Relaxed structures: amorphous Hf59Nb23Ta18 oxide

A learned potential made each cell by melting and quenching, and DFT then relaxed it at 0 K.

A cell of the glass, with its volume free (Hf18Nb7O66Ta5), relaxed in r2SCAN+rVV10:
96
Lattice="10.6052 0 0 0 10.6052 0 0 0 10.6052" pbc="T T T"
O 8.023 6.64 0.224
Hf 8.296 0.422 0.41
O 4.123 1.8 0.397
O 3.192 4.391 0.403
O 0.78 5.079 0.455
Hf 9.922 3.605 0.666
Ta 6.413 6.114 0.82
O 0.558 8.432 0.988
O 6.302 4.127 1.178
O 8.481 2.212 1.379
O 4.334 6.558 1.372
Nb 2.13 5.967 1.533
Hf 3.758 0.355 1.741
O 4.563 9.083 1.717
O 0.643 2.717 2.111
O 8.937 4.687 2.247
O 7.61 10.089 2.197
O 0.496 6.317 2.659
O 6.366 6.771 2.655
O 2.596 7.583 2.673
O 5.33 0.978 2.845
O 10.271 10.255 2.762
Hf 7.531 3.375 2.893
O 2.62 4.736 2.864
O 3.288 2.102 2.991
Hf 0.674 8.381 2.968
Ta 4.656 7.6 3.152
O 2.56 10.068 3.277
Ta 1.731 3.174 3.507
O 5.562 3.946 3.504
Nb 6.729 10.472 3.69
O 9.07 2.125 3.927
Hf 9.625 5.641 4.008
O 5.593 9.079 4.115
Nb 10.048 0.616 4.296
O 9.794 7.651 4.309
Ta 4.765 2.574 4.375
O 6.713 1.877 4.494
O 1.19 1.432 4.582
O 0.439 4.261 4.559
O 8.09 4.338 4.598
O 4.056 7.006 4.774
O 8.275 10.245 4.864
O 0.635 9.512 5.146
Nb 2.424 10.427 5.14
O 2.97 3.352 5.2
O 3.955 0.958 5.423
O 1.458 6.784 5.852
Hf 8.246 2.726 5.971
O 9.733 5.876 6.202
O 9.668 1.135 6.315
O 3.176 9.177 6.319
O 5.126 3.185 6.38
Hf 10.313 7.903 6.441
Hf 0.971 4.836 6.522
Hf 3.305 7.096 6.738
O 8.268 8.212 6.74
O 5.004 6.003 6.908
O 7.137 1.328 7.027
Hf 8.303 10.192 6.965
O 1.875 0.633 7.07
Hf 3.384 2.333 7.053
O 9.789 3.413 7.15
O 7.404 4.091 7.164
O 1.587 3.055 7.556
O 2.642 5.407 7.617
O 10.067 9.693 7.723
Ta 5.754 4.691 7.907
O 1.515 8.32 8.066
O 4.156 0.695 8.183
Hf 0.094 1.517 8.19
Hf 8.973 5.123 8.176
O 7.152 6.129 8.313
O 6.838 9.679 8.32
O 0.389 5.253 8.43
Nb 2.657 9.887 8.388
O 3.988 8.297 8.56
Hf 6.074 0.945 8.697
O 3.844 3.508 8.728
O 9.61 7.237 8.655
Hf 7.656 7.923 9.023
O 8.979 1.126 9.204
O 6.109 2.915 9.206
Hf 1.905 4.329 9.337
O 1.12 10.549 9.388
Hf 0.094 8.656 9.677
O 0.615 2.746 9.827
O 8.744 4.17 9.848
O 5.359 5.322 9.791
O 8.845 9.214 10.237
O 5.931 7.791 10.322
O 2.504 6.961 10.36
O 3.275 9.863 10.394
Nb 4.029 8.073 10.523
O 6.447 0.492 10.586
Nb 4.824 3.465 10.599

A cell of the glass, with its volume free (Hf18Nb7O66Ta5), relaxed in r2SCAN+rVV10:
96
Lattice="10.8456 0 0 0 10.8456 0 0 0 10.8456" pbc="T T T"
O 0.606 10.094 0.091
O 6.283 4.859 0.2
O 10.25 4.959 0.364
Hf 3.64 4.995 0.649
Hf 8.195 5.7 0.667
Nb 10.023 3.088 0.84
Hf 0.601 6.56 0.788
O 2.082 8.209 0.796
O 3.928 9.979 0.945
Nb 7.631 0.269 0.99
O 9.039 1.368 1.304
O 4.394 6.934 1.311
O 9.419 7.181 1.296
O 8.529 3.954 1.837
O 1.961 5.26 1.87
Nb 3.713 8.599 2.03
Hf 0.718 9.594 2.008
O 0.427 2.783 2.094
O 1.541 0.472 2.291
O 7.305 6.236 2.533
O 4.415 4.673 2.563
O 6.863 10.576 2.574
O 0.551 7.474 2.708
O 9.75 9.63 2.81
Hf 5.334 6.357 3.128
O 6.302 2.898 3.164
O 5.313 8.512 3.175
O 3.141 2.493 3.262
Hf 9.313 7.466 3.299
O 2.387 9.112 3.303
Ta 1.229 1.66 3.714
Hf 7.826 4.327 3.714
Hf 2.483 4.688 3.762
O 9.483 5.594 3.921
O 3.417 6.659 3.979
Nb 4.846 2.45 4.147
O 10.415 0.962 4.206
O 7.902 8.617 4.32
Ta 6.369 9.743 4.384
O 0.996 3.426 4.519
Hf 1.624 7.678 4.661
O 5.306 0.659 4.763
O 6.273 5.495 4.775
O 10.518 8.287 4.906
Hf 9.577 10.144 4.89
O 8.88 3.377 4.988
O 1.22 5.778 5.014
O 2.16 0.703 5.141
O 3.831 3.95 5.153
O 7.704 0 5.466
Hf 10.363 4.578 5.624
O 5.913 2.956 5.79
O 5.445 8.936 5.781
O 2.456 8.741 6.175
Hf 5.206 4.858 6.313
O 10.841 10.403 6.404
O 9.238 5.949 6.556
Hf 6.561 1.251 6.692
Ta 1.843 10.642 6.791
O 3.821 6.289 6.96
O 8.044 2.204 7.437
O 10.532 3.567 7.418
Hf 4.271 8.414 7.359
O 3.685 10.357 7.654
O 1.801 1.437 7.801
O 0.806 6.184 7.771
O 6.264 4.585 7.943
O 5.061 1.826 8.068
O 6.021 7.411 8.081
O 2.641 3.992 8.213
O 6.559 10.599 8.155
Hf 9.69 6.582 8.306
O 8.818 8.453 8.322
Ta 9.544 2.394 8.508
Ta 2.493 5.922 8.459
O 1.207 9.728 8.537
O 9.828 0.58 8.796
O 2.932 7.83 8.875
Hf 6.98 8.796 9.215
Nb 4.985 0.488 9.299
Nb 2.218 2.512 9.332
O 8.347 5.637 9.409
Nb 6.178 5.751 9.395
Hf 10.24 9.589 9.416
O 4.902 9.337 9.515
O 4.304 5.675 9.607
O 3.146 0.699 9.901
O 10.758 7.586 9.919
Hf 2.562 9.473 10.024
O 0.486 2.63 10.052
O 8.76 3 10.067
O 1.972 5.709 10.309
O 6.94 7.315 10.556
O 8.294 9.801 10.642
O 3.344 3.181 10.716
O 6.222 0.915 10.752

A cell of the glass, with its volume free (Hf18Nb7O71Ta7), relaxed in r2SCAN+rVV10:
103
Lattice="11.1333 0 0 0 11.1333 0 0 0 11.1333" pbc="T T T"
O 9.466 1.69 0.257
O 6.785 1.581 0.589
Hf 9.754 10.859 0.638
O 7.188 4.309 0.995
Hf 6.388 10.792 0.957
O 9.382 6.6 1.063
O 0.437 3.565 1.185
O 5.284 6.032 1.381
O 3.19 2.469 1.514
Ta 10.862 5.272 1.705
O 3.821 8.505 1.711
Hf 1.177 1.735 1.869
O 6.856 8.711 1.988
O 8.076 11.117 2.031
O 9.686 9.267 2.128
O 2.484 0.159 2.331
O 10.746 0.539 2.317
Nb 8.585 7.746 2.317
O 5.128 10.996 2.552
Hf 5.317 7.535 2.692
Hf 6.217 4.655 2.759
O 0.949 6.044 2.808
Nb 4.236 1.493 2.889
O 5.497 2.817 2.864
O 9.562 4.606 2.886
Ta 2.888 9.55 2.967
O 7.298 6.473 3.15
O 1.28 8.732 3.315
Hf 9.303 10.911 3.618
O 1.284 2.532 3.689
O 9.707 7.099 3.751
O 4.875 5.831 3.974
O 4.3 8.598 4.135
O 7.989 1.112 4.341
O 7.321 4.059 4.358
Hf 0.553 7.196 4.495
O 3.924 1.409 4.672
Hf 8.977 5.306 4.708
O 8.568 9.374 4.686
O 2.757 10.286 4.842
O 10.78 0.31 5.051
O 9.732 3.156 5.091
Hf 0.385 2.244 5.347
O 2.083 6.33 5.405
Nb 7.893 2.507 5.477
O 10.718 5.781 5.736
Hf 3.971 5.568 5.837
O 7.865 6.887 5.778
O 11.052 8.578 5.939
O 6.129 9.465 5.878
O 3.692 3.656 6.026
Ta 4.129 9.337 5.977
Hf 1.041 10.269 6.06
O 6.104 2.16 6.32
Ta 7.767 8.737 6.259
O 1.724 1.098 6.546
O 1.049 3.653 6.618
O 8.287 4.481 6.643
Hf 3.745 1.828 6.694
O 4.357 7.562 6.751
O 2.465 9.031 6.92
O 5.667 5.314 7.032
O 8.428 1.552 7.065
O 4.321 10.922 7.057
Nb 0.899 5.356 7.199
Nb 7.324 5.819 7.504
O 2.74 5.579 7.669
O 8.721 9.453 7.798
O 6.812 7.846 7.956
O 0.239 10.255 7.966
Nb 6.777 1.509 8.06
O 9.339 6.868 8.064
O 0.984 7.332 8.226
Nb 10.556 8.426 8.231
Hf 3.103 7.532 8.433
O 4.934 1.965 8.512
O 6.508 10.843 8.561
O 10.949 4.93 8.709
O 2.834 1.03 8.989
O 10.994 2.302 8.961
Hf 0.882 0.648 9.226
O 7.516 2.668 9.316
Hf 4.428 10.79 9.26
O 7.463 5.348 9.356
O 3.234 9.278 9.376
Ta 7.294 8.966 9.524
O 4.502 6.692 9.609
O 2.203 3.92 9.842
Hf 9.469 6.161 10.049
O 10.24 8.22 10.001
Ta 0.42 3.643 10.234
O 7.658 7.463 10.549
O 5.737 9.46 10.477
Hf 3.539 2.434 10.552
O 4.904 3.85 10.567
Hf 5.73 5.582 10.598
O 8.18 10.252 10.663
O 0.203 10.659 10.676
O 9.486 4.202 10.754
O 1.396 1.821 10.933
O 4.56 0.627 11.007
O 0.236 5.719 10.985
Ta 8.012 2.855 11.125

A cell of the glass, with its volume free (Hf19Nb7O68Ta5), relaxed in r2SCAN+rVV10:
99
Lattice="10.7781 0 0 0 10.7781 0 0 0 10.7781" pbc="T T T"
Nb 6.127 5.412 0.108
Nb 9.264 0.141 0.318
O 5.433 3.661 0.446
O 4.728 6.859 0.362
O 10.695 9.44 0.499
O 2.132 8.081 0.651
O 2.375 10.716 0.756
O 3.061 2.701 0.933
O 0.271 3.542 0.882
O 4.607 9.367 1.15
Hf 2.949 6.264 1.224
Hf 10.647 7.46 1.183
Hf 1.384 1.677 1.344
O 7.806 10.475 1.341
O 8.705 8.005 1.477
O 5.549 1.267 1.942
O 1.118 5.847 1.906
O 6.621 5.952 1.904
O 10.184 1.119 1.979
Hf 4.677 2.961 2.293
Hf 2.725 9.366 2.282
Hf 6.046 10.264 2.307
O 4.042 5 2.393
O 9.53 5.882 2.397
O 0.785 8.413 2.863
O 1.852 0.407 3.024
Ta 8.058 7.114 2.99
O 3.401 7.413 3.041
Nb 0.125 4.693 3.112
O 0.975 2.905 3.223
O 9.29 3.342 3.295
O 6.283 8.017 3.436
O 6.059 3.812 3.534
O 4.25 10.074 3.64
Hf 5.382 5.889 3.681
Nb 10.25 1.671 3.839
O 9.578 10.623 4.068
O 3.791 2.232 4.156
O 1.539 5.602 4.307
O 9.077 8.002 4.265
O 6.774 10.535 4.258
O 7.378 5.759 4.37
Hf 10.742 9.088 4.577
Hf 2.828 0.484 4.838
Hf 7.826 3.784 4.843
O 10.053 5.01 4.867
Hf 2.556 7.296 4.923
O 2.086 9.283 4.887
O 8.729 1.868 5.085
Hf 5.504 9.127 5.147
O 0.864 1.126 5.34
O 4.387 4.931 5.253
O 4.55 7.352 5.461
Hf 8.21 10.769 5.701
Ta 4.442 3.126 5.83
O 0.516 7.514 5.827
O 6.202 2.707 5.901
Ta 0.697 5.357 6.155
O 1.313 3.653 6.328
O 4.216 10.234 6.284
O 6.975 9.212 6.457
O 9.756 9.596 6.471
O 3.231 1.638 6.599
O 8.49 3.943 6.707
O 2.448 6.185 6.694
O 6.477 5.889 7.117
Hf 1.111 1.971 7.393
Hf 4.548 5.933 7.365
O 7.648 0.681 7.592
O 10.021 1.773 7.589
O 4.002 3.894 7.56
O 10.3 5.906 7.575
Hf 10.294 8.002 7.615
Ta 3.88 0.204 8.113
Hf 8.137 5.409 8.078
O 8.419 7.594 8.108
O 1.852 0.242 8.224
Nb 8.368 2.336 8.45
O 4.402 7.582 8.502
Hf 7.411 9.375 8.473
O 7.092 3.602 8.729
O 5.504 10.119 8.728
O 0.841 8.574 8.894
O 1.654 3.189 9.02
O 4.234 1.704 9.107
O 9.667 3.911 9.14
O 4.922 5.193 9.326
O 3.287 9.69 9.476
O 9.014 9.965 9.464
Hf 3.731 3.57 9.726
Nb 1.38 10.006 10.012
Ta 0.439 4.447 10.069
O 7.691 5.742 10.071
O 6.653 8.428 10.105
Nb 4.817 8.524 10.071
O 8.513 1.657 10.221
O 10.68 6.248 10.348
O 0.424 0.926 10.359
O 2.435 5.087 10.418

A cell of the glass, with its volume free (Hf18Nb8O71Ta6), relaxed in r2SCAN+rVV10:
103
Lattice="10.7015 0 0 0 10.7015 0 0 0 10.7015" pbc="T T T"
O 4.172 0.517 0.014
O 1.125 10.41 0.001
O 10.016 3.574 0.05
O 9.752 1.009 0.293
Nb 2.957 9.782 0.267
Ta 8.715 8.264 0.806
O 2.074 7.717 0.858
O 7.5 4.34 1.054
Hf 10.335 5.319 1.107
O 4.506 8.943 1.134
Hf 8.462 2.579 1.22
O 6.317 1.774 1.287
Nb 2.834 3.667 1.521
Hf 5.836 10.476 1.534
O 3.52 5.381 1.565
O 8.703 6.564 1.645
Ta 0.157 0.326 1.748
Nb 4.42 7.062 1.799
O 10.26 9.082 1.778
O 6.077 6.231 1.894
O 1.698 1.544 1.973
O 7.407 9.102 1.956
O 2.108 9.783 2.091
O 1.238 4.048 2.334
O 9.471 4.014 2.457
O 9.315 1.192 2.707
O 4.12 3.039 2.733
O 0.356 6.278 2.775
O 4.276 0.469 2.86
Hf 1.248 8.038 2.901
Hf 7.563 5.118 3.039
O 7.259 3.119 3.308
O 6.65 0.274 3.372
O 3.082 7.257 3.351
O 5.295 8.236 3.418
Nb 2.522 0.539 3.561
Hf 5.664 2.064 3.6
O 0.514 0.054 3.677
Hf 0.16 4.365 4.088
O 7.74 7.422 4.102
Nb 7.025 9.17 4.093
O 9.006 5.249 4.431
O 6.157 5.153 4.614
O 0.205 8.243 4.633
O 2.571 9.602 4.712
Ta 9.707 0.894 4.847
O 2.464 1.798 4.835
O 10.508 2.581 4.783
O 8.597 9.833 4.799
Hf 4.025 8.133 5.058
O 2.118 4.253 5.308
Hf 9.365 7.037 5.318
O 5.629 9.637 5.477
O 5.061 1.726 5.561
O 0.169 5.663 5.711
O 8.333 1.605 5.969
O 2.337 7.178 5.982
O 0.104 0.081 6.175
Hf 3.392 2.74 6.378
Ta 6.202 5.386 6.44
O 5.176 7.106 6.437
Hf 1.092 9.053 6.364
O 4.348 4.562 6.727
Ta 1.764 5.518 6.709
O 7.978 6.235 6.743
Nb 4.832 10.688 6.947
O 10.229 7.812 7.021
O 3.599 9.048 6.97
O 6.925 3.716 7.089
O 3.226 0.811 7.174
Nb 8.17 2.475 7.706
O 7.848 8.557 7.707
O 2.192 3.814 7.82
O 9.74 3.347 7.866
O 6.401 0.859 7.962
O 8.916 0.547 8.258
O 0.415 5.7 8.261
O 4.532 2.588 8.35
O 2.912 6.273 8.419
Hf 4.562 7.629 8.427
O 0.842 9.354 8.409
O 5.518 9.422 8.43
O 5.652 5.791 8.515
Hf 8.934 6.956 8.502
Nb 7.467 9.965 8.788
O 0.774 1.692 8.882
Hf 4.006 4.402 8.931
Ta 10.594 0.122 9.193
Hf 0.602 3.708 9.223
O 8.219 5.356 9.352
O 3.032 8.666 9.477
O 7.633 2.444 9.66
Hf 1.453 7.13 9.741
Hf 5.714 1.916 9.908
O 9.146 9.453 9.928
O 7.446 7.665 10.13
O 10.17 7.154 10.346
O 2.701 3.309 10.354
O 5.329 3.916 10.386
O 6.729 10.579 10.441
Hf 6.596 5.619 10.478
O 4.735 6.835 10.481
O 1.28 5.308 10.591

A cell of the glass, with its volume free (Hf19Nb7O68Ta5), relaxed in r2SCAN+rVV10:
99
Lattice="10.8538 0 0 0 10.8538 0 0 0 10.8538" pbc="T T T"
O 2.797 3.406 0.149
Hf 6.224 2.815 0.208
Ta 8.307 0.306 0.313
Hf 9.419 3.736 0.471
O 7.464 4.28 0.826
O 4.929 4.36 0.844
O 1.531 0.651 0.87
O 7.264 9.767 0.993
O 4.635 6.858 1.096
Hf 0.925 9.596 1.209
O 9.923 0.278 1.271
O 0.418 3.089 1.31
O 10.299 5.47 1.321
Hf 5.516 10.771 1.281
O 4.707 1.842 1.441
O 10.394 8.095 1.545
O 7.131 1.375 1.742
O 7.692 6.884 1.725
O 2.416 8.412 1.804
O 2.399 5.051 1.927
Hf 6.237 5.622 1.888
Ta 3.485 3.228 2.059
O 9.162 2.742 2.392
Ta 4.013 7.907 2.609
Hf 0.211 1.497 2.683
O 4.977 9.456 2.7
Nb 0.708 4.758 2.802
O 2.256 2.168 2.94
Hf 9.2 7.218 2.905
O 0.791 10.334 3.122
O 6.694 4.11 3.238
Nb 7.566 2.558 3.435
O 5.121 6.388 3.453
O 4.172 4.041 3.633
O 10.497 5.959 3.747
O 0.303 3.24 3.98
O 6.245 1.149 4.15
O 9.161 8.797 4.214
O 9.975 0.868 4.392
O 1.946 5.138 4.4
O 3.369 7.635 4.441
O 7.879 6.621 4.556
Nb 3.89 5.608 4.848
Hf 10.787 9.836 4.846
O 8.306 2.85 5.086
O 0.875 8.046 5.204
O 6.674 9.264 5.267
O 4.206 10.261 5.395
Nb 5.831 0.148 5.641
Hf 1.543 3.497 5.59
Nb 7.911 7.967 5.732
O 1.696 10.497 5.735
O 5.239 5.778 6.093
Hf 2.838 8.822 6.107
Hf 9.251 1.516 6.233
O 3.397 4.165 6.212
O 2.658 1.927 6.337
O 0.404 4.88 6.547
O 2.575 6.638 6.644
O 7.656 0.38 6.674
Ta 0.704 6.882 6.792
O 10.39 10.677 6.825
O 0.207 2.404 6.881
O 9.533 8.078 6.878
O 5.431 1.615 6.969
O 4.428 8.324 7.225
O 8.523 5.322 7.322
Nb 1.528 0.729 7.355
O 6.929 7.475 7.396
O 1.166 8.562 7.682
O 8.578 2.586 7.849
Hf 4.075 3 7.754
Hf 9.991 4.158 8.031
Hf 4.992 6.518 7.959
O 2.979 10.36 7.974
O 5.805 10.24 8.381
Hf 6.99 1.273 8.452
O 0.011 6.276 8.507
Hf 10.257 9.449 8.583
O 2.606 2.062 8.741
Ta 8.061 6.504 8.702
O 3.941 4.884 8.773
O 0.602 0.476 9.032
Nb 4.288 9.427 8.982
O 5.765 2.891 9.085
O 8.68 10.682 9.328
O 6.416 6.019 9.407
O 4.05 7.488 9.52
O 9.047 7.947 9.539
O 10.737 3.275 9.702
O 9.129 5.248 9.868
O 0.479 8.876 10.204
O 6.334 0.789 10.377
Hf 1.392 2.111 10.384
O 8.27 2.222 10.453
O 1.641 6.28 10.569
Hf 10.646 6.857 10.588
Hf 3.443 5.628 10.657
O 4.228 10.028 10.769
